Relaxed crystal structures

GdAg4Ge2 (Cmmm), relaxed in r2SCAN:
{"group": "Cmmm", "cell": {"a": 4.154, "b": 15.454, "c": 4.174}, "sites": [["Gd", "2a", 0, 0, 0], ["Ag", "4i", 0, 0.3165, 0], ["Ag", "4j", 0, 0.1833, 0.5], ["Ge", "4j", 0, 0.4218, 0.5]]}

GdMg2Ag4 (I4/mmm), relaxed in r2SCAN:
{"group": "I4/mmm", "cell": {"a": 7.077, "c": 5.571}, "sites": [["Gd", "2a", 0, 0, 0], ["Mg", "4d", 0, 0.5, 0.25], ["Ag", "8h", 0.3042, 0.3042, 0]]}

GdAgPb6 (Fm-3m), relaxed in r2SCAN:
{"group": "Fm-3m", "cell": {"a": 9.695}, "sites": [["Gd", "4a", 0, 0, 0], ["Ag", "4b", 0.5, 0.5, 0.5], ["Pb", "24d", 0, 0.25, 0.25]]}

GdAgIn6 (Fm-3m), relaxed in r2SCAN:
{"group": "Fm-3m", "cell": {"a": 9.203}, "sites": [["Gd", "4a", 0, 0, 0], ["Ag", "4b", 0.5, 0.5, 0.5], ["In", "24d", 0, 0.25, 0.25]]}

GdMg6Ag (Fm-3m), relaxed in r2SCAN:
{"group": "Fm-3m", "cell": {"a": 9.083}, "sites": [["Gd", "4a", 0, 0, 0], ["Ag", "4b", 0.5, 0.5, 0.5], ["Mg", "24d", 0, 0.25, 0.25]]}

GdMg3Ag4 (Im-3m), relaxed in r2SCAN:
{"group": "Im-3m", "cell": {"a": 6.867}, "sites": [["Gd", "2a", 0, 0, 0], ["Mg", "6b", 0, 0.5, 0.5], ["Ag", "8c", 0.25, 0.25, 0.25]]}

GdAgTl6 (Fm-3m), relaxed in r2SCAN:
{"group": "Fm-3m", "cell": {"a": 9.504}, "sites": [["Gd", "4a", 0, 0, 0], ["Ag", "4b", 0.5, 0.5, 0.5], ["Tl", "24d", 0, 0.25, 0.25]]}

GdPd6Ag (Fm-3m), relaxed in r2SCAN:
{"group": "Fm-3m", "cell": {"a": 8.07}, "sites": [["Gd", "4a", 0, 0, 0], ["Ag", "4b", 0.5, 0.5, 0.5], ["Pd", "24d", 0, 0.25, 0.25]]}

GdAg2Cd4 (I4/mmm), relaxed in r2SCAN:
{"group": "I4/mmm", "cell": {"a": 7.305, "c": 5.551}, "sites": [["Gd", "2a", 0, 0, 0], ["Ag", "4d", 0, 0.5, 0.25], ["Cd", "8h", 0.3045, 0.3045, 0]]}

GdPd5Ag2 (Immm), relaxed in r2SCAN:
{"group": "Immm", "cell": {"a": 5.943, "b": 5.803, "c": 7.766}, "sites": [["Gd", "2a", 0, 0, 0], ["Ag", "2b", 0, 0.5, 0.5], ["Ag", "2c", 0.5, 0.5, 0], ["Pd", "2d", 0.5, 0, 0.5], ["Pd", "8k", 0.25, 0.25, 0.25]]}

GdPd6Ag (P4/mmm), relaxed in r2SCAN:
{"group": "P4/mmm", "cell": {"a": 4.041, "c": 8.082}, "sites": [["Gd", "1a", 0, 0, 0], ["Ag", "1b", 0, 0, 0.5], ["Pd", "1c", 0.5, 0.5, 0], ["Pd", "1d", 0.5, 0.5, 0.5], ["Pd", "4i", 0, 0.5, 0.2583]]}

GdPd6Ag (P4/mmm), relaxed in r2SCAN:
{"group": "P4/mmm", "cell": {"a": 5.652, "c": 4.123}, "sites": [["Gd", "1a", 0, 0, 0], ["Ag", "1c", 0.5, 0.5, 0], ["Pd", "2f", 0, 0.5, 0], ["Pd", "4k", 0.2557, 0.2557, 0.5]]}
